Relaxed surfaces of MoGa2 (Fddd)

Miller indices refer to the conventional cell with roughly a = 8.3 Å, b = 4.9 Å, c = 9.0 Å. A slab's termination, or an adsorbate's site, needn't be the most stable one. Unless it was free, the lattice is the bulk crystal's, which may come from another functional.

A (100) slab (32 Ga and 16 Mo atoms), relaxed in r2SCAN with the first 22 atoms held:
48
Lattice="5.0429 0 0 -0.1616 8.6392 0 0 0 31.2568" pbc="T T F"
Mo 0 0 12.15
Mo 2.441 4.32 12.15
Ga 2.521 0 12.841
Ga -0.081 4.32 12.841
Ga 1.22 2.16 13.544
Ga 3.661 6.479 13.544
Mo 3.742 2.16 14.235
Mo 1.14 6.479 14.235
Ga 0 0 14.926
Ga 2.441 4.32 14.926
Ga 2.521 0 15.628
Ga -0.081 4.32 15.628
Mo 1.22 2.16 16.319
Mo 3.661 6.479 16.319
Ga 3.742 2.16 17.01
Ga 1.14 6.479 17.01
Ga 0 0 17.713
Ga 2.441 4.32 17.713
Mo 2.521 0 18.404
Mo -0.081 4.32 18.404
Ga 1.22 2.16 19.095
Ga 3.661 6.479 19.095
Ga 2.711 0.303 7.526
Ga 4.264 6.295 8.116
Ga 1.211 2.472 8.197
Mo 1.75 6.802 8.703
Mo 3.805 2.168 9.165
Ga 2.642 4.442 9.222
Ga -0.063 8.618 9.164
Mo 0.128 4.435 9.927
Mo 2.414 8.636 10.191
Ga 1.223 2.2 10.825
Ga 3.689 6.43 10.873
Ga 1.14 6.47 11.446
Ga 3.765 2.191 11.686
Ga 3.706 2.122 19.659
Ga 1.112 6.502 19.662
Mo 0.017 0.074 20.625
Mo 2.407 4.383 20.572
Ga 4.943 4.044 21.056
Ga 2.416 8.301 21.283
Ga 1.604 2.05 21.917
Ga 3.941 6.333 22.171
Mo 4.132 1.722 22.318
Mo 1.437 5.971 22.305
Ga 2.88 4.001 23.334
Ga 0.367 8.304 23.307
Ga 0.341 3.857 23.611
